Relaxed structures: Pm-3m YbHg(100) on I41/a SrMoO4(001)

2 cells of YbHg(100) on 1 of SrMoO4(001), with [01-1] along [100]; the film is strained by +4.8% and +4.8% in the plane and −5.2% along its normal. The learned potential PET-MAD placed the film on the substrate, for up to three pairs of terminations. DFT then relaxed up to 6 Å on each side of the interface, with the rest of the substrate held and the rest of the film rigid, and the same atoms of each slab alone.

The strained slab of Pm-3m YbHg(100) alone (8 Hg and 8 Yb atoms), relaxed in r2SCAN+rVV10:
16
Lattice="5.3917 0 0 0 5.3917 0 0 0 25.6" pbc="T T F"
Yb 5.238 2.601 6.778
Yb 2.542 5.297 6.778
Hg 2.542 2.601 8.383
Hg 5.237 5.297 8.383
Yb 5.237 2.6 10.233
Yb 2.541 5.296 10.233
Hg 2.541 2.6 11.988
Hg 5.237 5.296 11.988
Yb 5.237 2.6 13.712
Yb 2.541 5.296 13.712
Hg 2.541 2.602 15.511
Hg 5.237 5.298 15.511
Yb 5.237 2.597 17.343
Yb 2.541 5.293 17.343
Hg 2.539 2.591 19.079
Hg 5.235 5.287 19.079

The interface (8 Hg, 7 Mo, 28 O, 7 Sr and 8 Yb atoms), relaxed in r2SCAN+rVV10:
58
Lattice="5.3917 0 0 0 5.3917 0 0 0 48" pbc="T T F"
O 4.553 1.185 6.803
O 0.833 4.214 6.801
Mo 5.388 0.002 7.79
Sr 2.691 2.696 7.77
O 1.288 0.849 8.711
O 4.1 4.542 8.71
O 4.12 1.903 9.729
O 1.27 3.488 9.73
Sr 2.694 0 10.696
Mo 5.391 2.695 10.688
O 0.76 1.437 11.676
O 4.63 3.954 11.675
O 3.457 1.424 12.697
O 1.934 3.968 12.697
Sr 0 0 13.677
Mo 2.696 2.696 13.677
O 1.424 1.934 14.657
O 3.968 3.457 14.657
O 3.968 0.761 15.67
O 1.424 4.63 15.67
Mo 2.696 0 16.651
Sr 0 2.696 16.651
O 1.934 1.272 17.631
O 3.457 4.12 17.631
O 4.63 1.272 18.644
O 0.761 4.12 18.644
Mo 0 0 19.624
Sr 2.696 2.696 19.624
O 1.272 0.761 20.604
O 4.12 4.63 20.604
O 4.139 1.934 21.636
O 1.252 3.457 21.635
Sr 2.697 0.002 22.595
Mo 0 2.696 22.63
O 0.797 1.433 23.599
O 4.591 3.955 23.601
O 3.535 1.391 24.572
O 1.853 3.999 24.553
Mo 2.69 2.699 25.462
Sr 5.391 5.384 25.584
O 1.495 1.914 26.479
O 3.874 3.508 26.493
Hg 4.879 2.081 28.658
Hg 2.159 4.933 28.655
Yb 2.212 2.219 30.277
Yb 4.913 4.889 30.307
Hg 4.925 2.224 32.124
Hg 2.235 4.918 32.099
Yb 2.239 2.23 33.831
Yb 4.934 4.926 33.831
Hg 4.934 2.23 35.556
Hg 2.239 4.926 35.556
Yb 2.241 2.23 37.412
Yb 4.937 4.926 37.412
Hg 4.936 2.232 39.317
Hg 2.24 4.928 39.317
Yb 2.242 2.231 41.02
Yb 4.938 4.926 41.02

The strained slab of Pm-3m YbHg(100) alone (8 Hg and 8 Yb atoms), relaxed in r2SCAN+rVV10:
16
Lattice="5.3917 0 0 0 5.3917 0 0 0 25.6" pbc="T T F"
Hg 4.927 2.236 6.726
Hg 2.231 4.932 6.726
Yb 2.231 2.237 8.335
Yb 4.927 4.933 8.335
Hg 4.927 2.238 10.17
Hg 2.231 4.934 10.17
Yb 2.231 2.238 11.89
Yb 4.927 4.934 11.89
Hg 4.927 2.238 13.615
Hg 2.231 4.934 13.615
Yb 2.233 2.238 15.471
Yb 4.929 4.934 15.471
Hg 4.928 2.24 17.377
Hg 2.232 4.936 17.377
Yb 2.234 2.239 19.079
Yb 4.93 4.935 19.079
